Relaxed surfaces of AlCu2 (I4/mmm)

Miller indices refer to the conventional cell with roughly a = 3.0 Å, c = 8.3 Å. A slab's termination, or an adsorbate's site, needn't be the most stable one. Unless it was free, the lattice is the bulk crystal's, which may come from another functional.

A (110) slab (7 Al and 14 Cu atoms), relaxed in r2SCAN with the first 9 atoms held:
21
Lattice="4.25 0 0 -2.125 4.0853 0 0 0 26.89" pbc="T T F"
Al 0 0 11.32
Cu 2.125 1.367 11.32
Cu 0 2.718 11.32
Al 2.125 0 13.445
Cu 0 1.367 13.445
Cu 2.125 2.718 13.445
Al 0 0 15.57
Cu 2.125 1.367 15.57
Cu 0 2.718 15.57
Al 0 0 6.988
Cu 2.125 1.351 7.075
Cu 0 2.735 7.075
Al 2.125 0 9.191
Cu 0 1.358 9.184
Cu 2.125 2.727 9.184
Al 2.125 0 17.698
Cu 0 1.358 17.706
Cu 2.125 2.727 17.706
Cu 2.125 1.351 19.815
Cu 0 2.735 19.815
Al 0 0 19.902

A (103) slab (8 Al and 16 Cu atoms), relaxed in r2SCAN:
24
Lattice="3.0052 0 0 -1.5026 6.0836 0 0 0 28.2748" pbc="T T F"
Al 1.503 1.574 7.058
Cu 0 3.6 7.099
Cu 1.503 5.615 7.087
Cu 1.503 3.451 9.074
Al 0 5.493 9.062
Cu 0 1.437 9.153
Cu 1.503 1.232 11.141
Al 0 3.266 11.111
Cu 1.503 5.31 11.09
Al 0 1.042 13.149
Cu 1.503 3.076 13.139
Cu 0 5.092 13.098
Cu 0 2.847 15.136
Al 1.503 4.881 15.126
Cu 1.503 0.831 15.177
Cu 0 4.691 17.134
Cu 0 0.614 17.185
Al 1.503 2.657 17.164
Cu 1.503 4.486 19.121
Al 1.503 0.43 19.213
Cu 0 2.472 19.2
Cu 0 0.309 21.188
Cu 1.503 2.324 21.176
Al 0 4.35 21.217
